Relaxed crystal structures

MgPaF6 (I4/m), relaxed in r2SCAN:
{"group": "I4/m", "cell": {"a": 5.844, "c": 8.366}, "sites": [["Mg", "2a", 0, 0, 0], ["Pa", "2b", 0, 0, 0.5], ["F", "4e", 0, 0, 0.2369], ["F", "8h", 0.1974, 0.2757, 0]]}

CuZrF6 (I4/m), relaxed in r2SCAN:
{"group": "I4/m", "cell": {"a": 5.493, "c": 8.375}, "sites": [["Cu", "2a", 0, 0, 0], ["Zr", "2b", 0, 0, 0.5], ["F", "4e", 0, 0, 0.2633], ["F", "8h", 0.1961, 0.2898, 0]]}

KBiF6 (P42/mcm), relaxed in r2SCAN:
{"group": "P4_2/mcm", "cell": {"a": 5.401, "c": 9.631}, "sites": [["K", "2d", 0.5, 0.5, 0.25], ["Bi", "2a", 0, 0, 0], ["F", "4i", 0.2636, 0.2636, 0], ["F", "8o", 0.188, 0.188, 0.6444]]}

RbNbF6 (P42/mcm), relaxed in r2SCAN:
{"group": "P4_2/mcm", "cell": {"a": 5.458, "c": 9.91}, "sites": [["Rb", "2d", 0.5, 0.5, 0.25], ["Nb", "2a", 0, 0, 0], ["F", "4i", 0.248, 0.248, 0], ["F", "8o", 0.1751, 0.1751, 0.6349]]}

RbSbF6 (P42/mcm), relaxed in r2SCAN:
{"group": "P4_2/mcm", "cell": {"a": 5.41, "c": 10.008}, "sites": [["Rb", "2d", 0.5, 0.5, 0.25], ["Sb", "2a", 0, 0, 0], ["F", "4i", 0.2486, 0.2486, 0], ["F", "8o", 0.1754, 0.1754, 0.6331]]}

CaCeF6 (P42/m), relaxed in r2SCAN:
{"group": "P4_2/m", "cell": {"a": 5.309, "c": 8.04}, "sites": [["Ca", "2a", 0, 0, 0], ["Ce", "2f", 0.5, 0.5, 0.25], ["F", "4j", 0.3477, 0.298, 0], ["F", "8k", 0.2671, 0.1851, 0.6777]]}

RbAuF6 (P42/mcm), relaxed in r2SCAN:
{"group": "P4_2/mcm", "cell": {"a": 5.372, "c": 10.103}, "sites": [["Rb", "2d", 0.5, 0.5, 0.25], ["Au", "2a", 0, 0, 0], ["F", "4i", 0.2519, 0.2519, 0], ["F", "8o", 0.1777, 0.1777, 0.6329]]}

AgUF6 (P42/m), relaxed in r2SCAN:
{"group": "P4_2/m", "cell": {"a": 5.41, "c": 7.953}, "sites": [["Ag", "2a", 0, 0, 0], ["U", "2f", 0.5, 0.5, 0.25], ["F", "4j", 0.3702, 0.3127, 0], ["F", "8k", 0.2876, 0.1907, 0.6902]]}

AgPaF6 (P42/m), relaxed in r2SCAN:
{"group": "P4_2/m", "cell": {"a": 5.459, "c": 7.979}, "sites": [["Ag", "2a", 0, 0, 0], ["Pa", "2f", 0.5, 0.5, 0.25], ["F", "4j", 0.3721, 0.3111, 0], ["F", "8k", 0.2903, 0.191, 0.685]]}

AgUF6 (P42/m), relaxed in PBEsol:
{"group": "P4_2/m", "cell": {"a": 5.48, "c": 7.891}, "sites": [["Ag", "2a", 0, 0, 0], ["U", "2f", 0.5, 0.5, 0.25], ["F", "4j", 0.3529, 0.3298, 0], ["F", "8k", 0.2592, 0.2198, 0.6883]]}

AgUF6 (P42/mcm), relaxed in r2SCAN:
{"group": "P4_2/mcm", "cell": {"a": 5.498, "c": 7.939}, "sites": [["Ag", "2a", 0, 0, 0], ["U", "2d", 0.5, 0.5, 0.25], ["F", "4i", 0.3411, 0.3411, 0], ["F", "8o", 0.239, 0.239, 0.6897]]}
